Relaxed crystal structures

Cd2MnBr6 (P-31m), relaxed in r2SCAN+rVV10:
{"group": "P-31m", "cell": {"a": 6.815, "c": 6.273}, "sites": [["Cd", "2c", "1/3", "2/3", 0], ["Mn", "1a", 0, 0, 0], ["Br", "6k", 0.3237, 0, 0.2467]]}

MnBr2 (P-3m1), relaxed in r2SCAN+rVV10:
{"group": "P-3m1", "cell": {"a": 7.652, "c": 6.066}, "sites": [["Mn", "3e", 0.5, 0, 0], ["Mn", "1b", 0, 0, 0.5], ["Br", "6i", 0.1685, 0.8315, 0.2552], ["Br", "2d", "1/3", "2/3", 0.7618]]}

MnBr2 (P-1), relaxed in r2SCAN+rVV10:
{"group": "P-1", "cell": {"a": 7.656, "b": 11.474, "c": 6.121, "alpha": 89.89, "beta": 89.93, "gamma": 120.03}, "sites": [["Mn", "1b", 0, 0, 0.5], ["Mn", "1d", 0.5, 0, 0], ["Mn", "2i", 0.0013, 0.3316, -0.003], ["Mn", "2i", 0.495, 0.3302, -0.0062], ["Br", "2i", 0.1687, 0.2245, 0.2536], ["Br", "2i", 0.1683, 0.8881, 0.2555], ["Br", "2i", 0.6637, 0.8888, 0.2568], ["Br", "2i", 0.6651, 0.221, 0.2365], ["Br", "2i", 0.1654, 0.5544, 0.2456], ["Br", "2i", 0.666, 0.5545, 0.2433]]}

MnBr2 (P2/m), relaxed in r2SCAN+rVV10:
{"group": "P2/m", "cell": {"a": 6.623, "b": 11.465, "c": 6.122, "beta": 90.18}, "sites": [["Mn", "1c", 0, 0, 0.5], ["Mn", "1e", 0.5, 0.5, 0], ["Mn", "2i", 0, 0.3304, 0], ["Mn", "2j", 0.5, 0.1636, 0], ["Br", "2m", 0.3361, 0, 0.2497], ["Br", "4o", 0.8309, 0.1679, 0.2558], ["Br", "4o", 0.3332, 0.3315, 0.242], ["Br", "2n", 0.8349, 0.5, 0.245]]}

MnBr2 (P-1), relaxed in r2SCAN+rVV10:
{"group": "P-1", "cell": {"a": 7.863, "b": 6.664, "c": 10.165, "alpha": 70.23, "beta": 78.88, "gamma": 89.99}, "sites": [["Mn", "2i", 0.7739, 0.8458, 0.9059], ["Mn", "2i", 0.5842, 0.5035, 0.6678], ["Mn", "2i", 0.0822, 0.5026, 0.6678], ["Br", "2i", 0.5264, 0.7414, 0.8243], ["Br", "2i", 0.0618, 0.7412, 0.8242], ["Br", "2i", 0.7924, 0.2538, 0.8325], ["Br", "2i", 0.7062, 0.7563, 0.1749], ["Br", "2i", 0.8749, 0.7357, 0.5027], ["Br", "2i", 0.374, 0.7333, 0.5011]]}

Mn3Br8 (C2/m), relaxed in r2SCAN+rVV10:
{"group": "C2/m", "cell": {"a": 12.78, "b": 7.536, "c": 6.183, "beta": 93.2}, "sites": [["Mn", "2b", 0, 0.5, 0], ["Mn", "4e", 0.25, 0.25, 0], ["Br", "4i", 0.1758, 0, 0.2179], ["Br", "4i", 0.6659, 0, 0.2596], ["Br", "8j", 0.41, 0.2488, 0.2354]]}

MnBr2 (C2/m), relaxed in r2SCAN+rVV10:
{"group": "C2/m", "cell": {"a": 19.625, "b": 3.868, "c": 6.159, "beta": 89.8}, "sites": [["Mn", "2c", 0, 0, 0.5], ["Mn", "4i", 0.6642, 0, 0.9975], ["Br", "4i", 0.1119, 0, 0.2414], ["Br", "4i", 0.7788, 0, 0.2409], ["Br", "4i", 0.4463, 0, 0.2623]]}

MnBr2 (P-31m), relaxed in r2SCAN+rVV10:
{"group": "P-31m", "cell": {"a": 6.601, "c": 6.041}, "sites": [["Mn", "2c", "1/3", "2/3", 0], ["Mn", "1b", 0, 0, 0.5], ["Br", "6k", 0.3372, 0, 0.2513]]}
